Relaxed structures from a DFT study of Mg on Ga's site at the Ga core of the 90° Shockley partial in GaAs (F-43m)

They can include metastable forms and reference structures, such as a clean host or a free molecule. Learned potentials proposed many of the starting structures, and made any amorphous part.

The defect in the dipole's cell (As288Ga287Mg, charge +1), relaxed in r2SCAN:
576
Lattice="19.6274 -19.6999 0.0151 21.968 19.6999 -0.0305 0 0 16.0337" pbc="T T T"
As 20.441 -16.825 0.019
Ga 22.728 -15.989 0.023
As 15.681 -13.535 0.014
As 22.624 -13.535 0.013
Ga 18.002 -12.712 0.015
Ga 24.902 -12.67 0.006
As 10.982 -10.258 0.025
As 17.971 -10.254 0.008
Ga 20.289 -9.434 0.005
As 20.325 -6.976 0
Ga 29.506 -6.194 0.014
Ga 8.631 -6.101 0.021
As 29.564 -3.738 0.007
As 8.577 -3.623 0.027
Ga 3.829 -2.868 0.024
Ga 1.125 0.42 0.032
As 35.447 2.825 0.005
As 7.627 2.924 -0.003
Ga 23.456 3.709 -0.014
Ga 37.759 3.709 -0.008
As 30.598 6.103 0.031
As 16.68 6.155 -0.008
As 23.576 6.164 -0.007
Ga 18.979 6.973 -0.011
Ga 25.908 6.98 0
Ga 32.937 6.953 0.002
As 12.136 9.421 -0.015
As 19.016 9.424 -0.003
As 25.953 9.445 -0.002
Ga 14.434 10.21 0.021
Ga 21.315 10.257 -0.009
Ga 28.282 10.27 0.013
As 21.285 12.715 -0.01
As 28.273 12.744 -0.001
Ga 16.693 13.464 -0.012
Ga 23.59 13.541 -0.01
As 23.489 15.999 -0.017
Ga 18.855 16.797 -0.019
As 3.48 -0.415 0.099
Ga 8.031 0.487 0.093
Ga 30.582 3.618 0.084
As 14.408 12.648 0.065
Ga 31.876 -3.014 0.213
As 32.433 -0.625 0.724
As 34.727 -0.618 1.742
As 12.26 -3.613 1.906
As 28.789 -0.472 1.942
As 14.958 -0.383 1.939
Ga 24.311 0.428 1.923
Ga 10.978 0.674 1.902
As 16.987 -16.818 2.015
Ga 19.29 -15.985 2.021
As 19.172 -13.535 2.015
As 26.044 -13.488 1.998
Ga 14.472 -12.75 2.019
Ga 21.475 -12.712 2.015
As 14.468 -10.269 2.012
As 21.441 -10.259 2.006
As 28.305 -10.241 1.99
Ga 30.617 -9.498 1.998
Ga 9.815 -9.404 2.033
Ga 16.803 -9.44 2.013
Ga 23.74 -9.428 2.007
As 30.608 -7.073 2.004
As 16.843 -6.973 2.012
As 23.77 -6.978 1.999
As 9.831 -6.912 2.026
Ga 19.179 -6.154 2.005
Ga 26.073 -6.168 1.997
Ga 12.183 -6.092 1.963
As 5.052 -3.66 2.033
As 19.301 -3.695 2.003
As 26.166 -3.713 1.991
Ga 35.11 -3.036 2.007
Ga 21.637 -2.86 1.991
Ga 28.47 -2.929 2.008
Ga 14.681 -2.812 1.991
As 21.953 -0.412 1.968
Ga 17.315 0.397 1.963
Ga 39.282 0.43 1.974
As 4.246 2.877 2.012
As 17.661 2.85 1.975
As 24.623 2.873 1.978
As 10.898 3.067 1.97
Ga 34.155 3.571 2.01
Ga 19.978 3.685 1.982
Ga 26.998 3.67 1.992
Ga 6.487 3.779 1.995
Ga 13.241 3.799 1.963
As 20.109 6.143 1.992
As 27.081 6.138 1.997
As 34.1 6.07 1.997
As 13.246 6.225 2.003
Ga 29.43 6.938 2.04
Ga 8.696 7.033 1.955
Ga 15.56 6.971 1.999
Ga 22.421 6.982 1.995
As 15.575 9.41 2.02
As 22.47 9.442 1.997
As 29.46 9.426 2.017
Ga 17.867 10.233 2.002
Ga 24.787 10.271 2
As 17.834 12.683 2.003
As 24.772 12.735 1.996
Ga 20.12 13.52 1.994
Ga 27.093 13.572 2.004
As 20.013 15.974 1.984
Ga 22.294 16.813 1.983
As 21.972 19.271 1.99
Ga 32.894 -6.3 2.112
Ga 7.38 -2.792 2.063
Ga 4.693 0.438 2.072
As 31.706 2.772 2.136
As 32.858 -3.87 2.237
As 7.123 -0.322 2.217
Ga 31.033 0.398 2.45
As 11.742 -0.44 3.887
As 38.085 -0.432 3.917
Ga 27.64 0.407 3.895
Ga 35.698 0.414 3.881
As 20.444 -16.827 4.023
Ga 22.731 -15.992 4.034
As 15.677 -13.548 4.018
As 22.619 -13.543 4.02
Ga 18 -12.723 4.017
Ga 24.904 -12.711 4.02
As 10.981 -10.271 4.031
As 17.974 -10.266 4.011
As 24.864 -10.268 4.009
Ga 27.157 -9.466 4
Ga 13.307 -9.407 4.013
Ga 20.291 -9.442 4.01
As 20.33 -6.986 4.002
As 27.159 -7.035 4.001
As 13.331 -6.921 3.998
Ga 29.469 -6.329 4.007
Ga 22.641 -6.153 4
Ga 15.686 -6.127 4.015
Ga 8.667 -6.036 4.038
As 29.462 -3.915 3.996
As 36.243 -3.768 4.03
As 15.781 -3.663 4.021
As 22.759 -3.698 3.991
Ga 3.799 -2.877 4.024
Ga 11.141 -2.851 3.951
Ga 18.152 -2.852 4.001
Ga 25.072 -2.873 3.989
As 3.476 -0.419 4.02
As 18.432 -0.402 3.999
As 25.34 -0.42 3.959
Ga 1.146 0.421 3.995
Ga 14.077 0.413 4.025
Ga 20.807 0.418 3.98
As 28.141 2.83 4.018
As 14.27 2.878 3.972
As 21.124 2.867 3.981
As 35.417 2.855 3.997
As 7.553 3.013 4.027
Ga 16.576 3.686 3.988
Ga 23.463 3.698 3.981
Ga 37.756 3.696 3.981
Ga 9.803 3.885 4.027
As 16.672 6.139 4.004
As 23.582 6.16 3.992
As 9.829 6.293 3.972
Ga 32.938 6.936 4.011
Ga 12.134 7.033 4.006
Ga 18.974 6.96 3.997
Ga 25.915 6.982 3.998
As 19.01 9.412 4.002
As 12.129 9.457 4.007
As 25.963 9.452 4
Ga 14.442 10.197 4.033
Ga 21.308 10.25 4.001
Ga 28.295 10.288 4.013
As 21.277 12.706 3.998
As 28.301 12.773 4.006
Ga 16.693 13.481 4.015
Ga 23.58 13.532 3.997
As 23.469 15.988 3.989
Ga 18.858 16.816 3.981
As 8.675 -3.527 4.052
Ga 30.565 3.609 4.131
As 30.592 6.094 4.073
As 14.426 12.625 4.075
Ga 31.671 -3.041 4.24
Ga 8.076 0.635 4.356
As 31.154 -0.637 4.768
Ga 10.27 0.625 5.484
As 28.848 -0.618 5.755
As 34.784 -0.481 5.929
Ga 39.262 0.417 5.931
As 10.934 2.952 5.946
As 16.962 -16.829 6.02
Ga 19.273 -16.001 6.025
As 19.162 -13.548 6.023
As 26.035 -13.492 6.04
Ga 14.51 -12.712 6.024
Ga 21.467 -12.723 6.025
As 21.432 -10.269 6.016
As 14.489 -10.246 6.012
As 28.302 -10.232 6.011
Ga 30.609 -9.473 6.029
Ga 9.815 -9.409 6.035
Ga 16.82 -9.436 6.014
Ga 23.731 -9.439 6.011
As 16.861 -6.978 6.002
As 23.757 -6.991 6.007
As 30.605 -7.045 6.035
As 9.828 -6.918 6.039
Ga 19.191 -6.155 6.002
Ga 26.059 -6.195 6.006
Ga 12.177 -6.081 6.022
As 26.127 -3.75 6.002
As 4.998 -3.707 6.026
As 19.317 -3.698 5.988
As 12.23 -3.593 6.031
Ga 28.426 -3.022 5.979
Ga 21.649 -2.862 5.994
Ga 35.085 -2.944 6.017
Ga 7.299 -2.823 6.04
Ga 14.645 -2.798 6.041
As 21.954 -0.413 5.975
Ga 17.316 0.414 6.042
Ga 24.281 0.439 5.974
As 4.221 2.877 6.032
As 17.685 2.86 5.997
As 24.604 2.882 5.994
Ga 13.227 3.739 5.985
Ga 20.003 3.686 5.991
Ga 26.964 3.696 5.993
Ga 34.235 3.686 6.04
As 20.115 6.145 6
As 34.154 6.147 6.014
As 13.253 6.18 5.991
As 27.068 6.157 6.009
Ga 8.689 7.038 5.994
Ga 15.556 6.965 6.013
Ga 22.427 6.974 5.998
Ga 29.414 6.965 6.048
As 15.576 9.405 6.034
As 22.466 9.432 6.003
As 29.453 9.442 6.025
Ga 17.871 10.222 6.007
Ga 24.781 10.252 6.004
As 17.844 12.668 6.007
As 24.751 12.712 6.001
Ga 20.122 13.529 6.001
Ga 27.066 13.537 6.004
As 20.014 15.987 5.99
Ga 22.297 16.824 5.993
As 21.994 19.285 5.969
Ga 32.903 -6.288 6.089
As 6.742 -0.409 6.125
Ga 4.465 0.416 6.076
Ga 6.473 3.77 6.053
As 32.871 -3.854 6.169
As 14.919 -0.342 6.171
As 31.906 2.823 6.151
Ga 32.554 0.443 6.458
As 10.162 -0.404 7.726
Ga 10.817 -2.798 7.936
As 25.493 -0.416 7.918
Ga 27.889 0.421 7.888
Ga 35.941 0.389 7.885
As 20.426 -16.829 8.037
Ga 22.71 -15.993 8.042
As 15.682 -13.539 8.032
As 22.617 -13.537 8.032
Ga 18.005 -12.721 8.03
Ga 24.894 -12.67 8.029
As 10.981 -10.262 8.042
As 17.976 -10.264 8.02
As 24.875 -10.228 8.02
Ga 13.316 -9.43 8.02
Ga 20.292 -9.437 8.02
Ga 27.173 -9.415 8.012
As 13.361 -6.958 8
As 20.329 -6.979 8.011
As 27.199 -6.972 8.015
Ga 15.71 -6.155 8.006
Ga 29.505 -6.189 8.03
Ga 8.595 -6.131 8.042
Ga 22.643 -6.149 8.011
As 36.236 -3.793 8.004
As 8.505 -3.672 8.048
As 15.838 -3.699 7.991
As 22.766 -3.689 8.001
As 29.564 -3.734 8.024
Ga 3.81 -2.871 8.043
Ga 18.197 -2.874 7.999
Ga 25.083 -2.857 8
As 18.538 -0.429 7.98
As 38.242 -0.436 7.973
Ga 20.855 0.422 7.975
As 35.447 2.823 8.023
As 7.624 2.883 8.019
As 21.135 2.87 7.999
As 28.176 2.859 7.977
As 14.357 3.007 8.005
Ga 23.465 3.708 8
Ga 37.76 3.705 8.01
Ga 9.861 3.794 7.96
Ga 16.643 3.752 8.005
As 30.597 6.102 8.047
As 9.834 6.223 7.975
As 16.709 6.187 8.015
As 23.576 6.162 8.008
Ga 32.936 6.95 8.019
Ga 12.135 6.993 7.994
Ga 19.003 6.992 8.008
Ga 25.906 6.974 8.016
As 12.133 9.421 8.002
As 19.024 9.438 8.015
As 25.945 9.434 8.015
Ga 14.432 10.21 8.039
Ga 21.321 10.263 8.008
Ga 28.27 10.253 8.03
As 21.283 12.718 8.007
As 28.247 12.718 8.016
Ga 16.694 13.466 8.005
Ga 23.586 13.54 8.007
As 23.476 15.995 8.001
Ga 18.859 16.799 7.999
As 3.45 -0.42 8.116
Ga 1.109 0.414 8.051
Ga 7.879 0.403 8.117
Ga 30.58 3.617 8.1
As 14.408 12.648 8.082
Ga 31.877 -3.013 8.23
Ga 13.875 0.625 8.242
As 32.435 -0.624 8.742
Ga 11.651 0.625 9.334
As 34.729 -0.617 9.759
As 12.252 -3.576 9.88
Ga 24.328 0.43 9.934
As 10.973 2.945 9.929
As 16.984 -16.82 10.036
Ga 19.287 -15.988 10.043
As 19.171 -13.537 10.036
As 26.04 -13.501 10.014
Ga 14.472 -12.754 10.037
Ga 21.473 -12.713 10.034
As 14.47 -10.274 10.029
As 21.439 -10.259 10.025
As 28.301 -10.24 10.006
Ga 16.808 -9.453 10.023
Ga 30.611 -9.491 10.01
Ga 9.818 -9.399 10.05
Ga 23.737 -9.425 10.025
As 30.605 -7.067 10.019
As 16.854 -6.991 10.015
As 23.768 -6.974 10.018
As 9.835 -6.906 10.037
Ga 19.185 -6.161 10.016
Ga 26.071 -6.162 10.016
Ga 12.185 -6.062 9.967
As 19.317 -3.701 10.01
As 26.163 -3.707 10.009
Ga 35.111 -3.036 10.024
Ga 21.65 -2.859 10.003
Ga 28.468 -2.926 10.025
Ga 14.7 -2.823 9.973
As 28.783 -0.469 9.959
As 15.229 -0.411 9.977
As 21.979 -0.411 9.974
Ga 17.515 0.41 10.01
Ga 39.288 0.429 10.002
As 4.232 2.872 10.028
As 17.715 2.868 10.006
As 24.628 2.876 9.996
Ga 34.154 3.569 10.027
Ga 20.018 3.699 10.009
Ga 27.001 3.671 10.01
Ga 6.48 3.759 9.987
Ga 13.219 3.831 9.988
As 27.083 6.14 10.015
As 34.1 6.069 10.014
As 13.271 6.248 10.012
As 20.126 6.154 10.012
Ga 8.69 7.033 9.965
Ga 15.578 6.991 10.02
Ga 22.433 6.987 10.014
As 15.584 9.425 10.037
As 22.472 9.445 10.015
As 29.462 9.428 10.033
Ga 17.875 10.243 10.021
Ga 24.786 10.269 10.018
As 17.837 12.69 10.022
As 24.764 12.73 10.015
Ga 20.123 13.525 10.014
Ga 27.081 13.562 10.024
As 20.014 15.978 10.005
Ga 22.295 16.816 10.007
As 21.982 19.274 10.027
Ga 32.894 -6.298 10.128
As 5.029 -3.676 10.052
Ga 7.347 -2.806 10.094
Ga 4.64 0.426 10.108
Ga 29.432 6.94 10.058
As 31.704 2.773 10.154
As 32.858 -3.869 10.254
As 7.018 -0.352 10.254
Ga 31.029 0.399 10.466
As 11.805 -0.368 11.644
Ga 11.201 -2.755 11.94
As 38.084 -0.431 11.939
Ga 27.638 0.408 11.916
Ga 35.698 0.415 11.899
Ga 9.847 3.842 11.933
As 20.445 -16.827 12.047
Ga 22.731 -15.993 12.049
As 15.677 -13.547 12.037
As 22.619 -13.543 12.04
Ga 17.999 -12.722 12.036
Ga 24.905 -12.711 12.029
As 10.982 -10.268 12.047
As 17.973 -10.264 12.031
As 24.864 -10.267 12.026
Ga 27.157 -9.465 12.015
Ga 13.306 -9.4 12.024
Ga 20.29 -9.441 12.028
As 20.328 -6.984 12.022
As 27.157 -7.034 12.019
As 13.333 -6.912 12
Ga 29.467 -6.328 12.024
Ga 15.697 -6.147 12.011
Ga 22.639 -6.149 12.019
Ga 8.681 -6.015 12.047
As 29.46 -3.914 12.013
As 36.243 -3.766 12.048
As 15.81 -3.694 11.995
As 22.758 -3.694 12.012
Ga 18.178 -2.862 12.01
Ga 25.071 -2.868 12.01
As 18.55 -0.419 12.042
As 25.336 -0.416 11.984
Ga 1.156 0.422 12.043
Ga 14.125 0.375 11.968
Ga 20.885 0.419 12.01
As 28.141 2.831 12.038
As 14.286 2.865 11.965
As 21.143 2.872 12.013
As 35.417 2.856 12.015
As 7.576 3.003 12.016
Ga 16.578 3.684 12.003
Ga 23.475 3.704 12.007
Ga 37.756 3.696 12.001
As 16.681 6.14 12.019
As 23.59 6.165 12.013
As 9.841 6.264 11.957
Ga 32.938 6.939 12.028
Ga 12.132 7.048 11.999
Ga 18.98 6.963 12.015
Ga 25.921 6.988 12.017
As 19.014 9.415 12.019
As 12.127 9.468 12.016
As 25.969 9.458 12.018
Ga 14.442 10.202 12.048
Ga 21.312 10.252 12.02
Ga 28.301 10.297 12.029
As 21.28 12.709 12.018
As 28.313 12.783 12.02
Ga 16.694 13.484 12.033
Ga 23.582 13.534 12.017
As 23.472 15.99 12.013
Ga 18.858 16.818 12.001
As 8.715 -3.504 12.05
Ga 3.804 -2.878 12.05
As 3.491 -0.419 12.088
Ga 30.564 3.611 12.149
As 30.592 6.096 12.091
As 14.426 12.629 12.092
Ga 31.67 -3.041 12.257
Ga 8.065 0.616 12.316
As 31.15 -0.637 12.785
Ga 10.353 0.707 13.249
As 28.846 -0.619 13.774
As 34.779 -0.481 13.945
As 10.951 2.994 13.918
As 16.964 -16.826 14.039
Ga 19.276 -15.997 14.046
As 19.162 -13.543 14.044
As 26.046 -13.488 14.048
Ga 14.508 -12.707 14.04
Ga 21.467 -12.72 14.042
As 21.431 -10.266 14.035
As 14.486 -10.24 14.027
As 28.308 -10.244 14.019
Ga 30.612 -9.474 14.044
Ga 16.818 -9.428 14.033
Ga 23.73 -9.438 14.027
As 16.855 -6.97 14.021
As 23.755 -6.99 14.025
As 9.841 -6.905 14.047
Ga 19.187 -6.154 14.023
Ga 26.058 -6.195 14.024
Ga 12.188 -6.063 14.024
As 26.125 -3.75 14.022
As 5.031 -3.692 14.044
As 19.314 -3.699 14.017
As 12.265 -3.575 14.019
Ga 28.425 -3.023 13.998
Ga 21.647 -2.861 14.018
Ga 35.083 -2.944 14.034
Ga 7.352 -2.833 14.045
Ga 14.696 -2.828 14.004
As 15.021 -0.412 14.04
As 21.966 -0.414 14.028
Ga 17.36 0.4 14.027
Ga 24.289 0.44 14.011
Ga 39.258 0.42 13.954
As 4.243 2.881 14.045
As 17.671 2.854 14.017
As 24.608 2.885 14.02
Ga 19.99 3.685 14.014
Ga 26.967 3.7 14.016
Ga 6.493 3.777 14.031
Ga 13.25 3.777 13.967
As 20.114 6.144 14.019
As 34.154 6.149 14.031
As 13.253 6.209 13.982
As 27.072 6.161 14.029
Ga 8.706 7.023 13.982
Ga 15.559 6.972 14.022
Ga 22.427 6.976 14.017
As 15.578 9.41 14.049
As 22.47 9.436 14.021
As 29.458 9.45 14.041
Ga 17.873 10.225 14.023
Ga 24.787 10.26 14.022
As 17.846 12.67 14.025
As 24.764 12.721 14.019
Ga 20.124 13.53 14.019
Ga 27.083 13.549 14.02
As 20.016 15.988 14.009
Ga 22.299 16.825 14.014
As 21.988 19.284 13.999
Ga 9.82 -9.4 14.051
As 30.605 -7.046 14.052
Ga 32.902 -6.287 14.106
Ga 4.542 0.429 14.124
Ga 34.234 3.688 14.057
Ga 29.417 6.971 14.067
As 32.87 -3.854 14.186
As 6.865 -0.405 14.181
As 31.906 2.824 14.168
Ga 32.551 0.443 14.475
As 10.65 -0.309 15.74
As 25.496 -0.418 15.948
Ga 27.891 0.42 15.91
Ga 35.934 0.39 15.9
Mg 13.565 0.475 15.932
Ga 9.854 3.819 15.929
As 24.879 -10.229 16.034
Ga 13.316 -9.423 16.035
Ga 27.18 -9.425 16.022
As 13.358 -6.95 16.013
As 27.202 -6.98 16.029
Ga 15.707 -6.141 16.03
Ga 22.64 -6.15 16.031
As 36.233 -3.794 16.021
As 15.82 -3.686 16.023
As 22.761 -3.691 16.025
Ga 18.178 -2.872 16.022
Ga 25.08 -2.859 16.021
Ga 10.927 -2.791 15.983
As 18.489 -0.426 16.023
As 38.231 -0.438 15.988
Ga 20.818 0.419 16.013
As 14.259 2.943 15.992
As 21.122 2.867 16.019
As 28.178 2.858 15.996
Ga 16.553 3.709 16.011
As 9.844 6.24 15.986
Ga 12.149 6.994 16.003
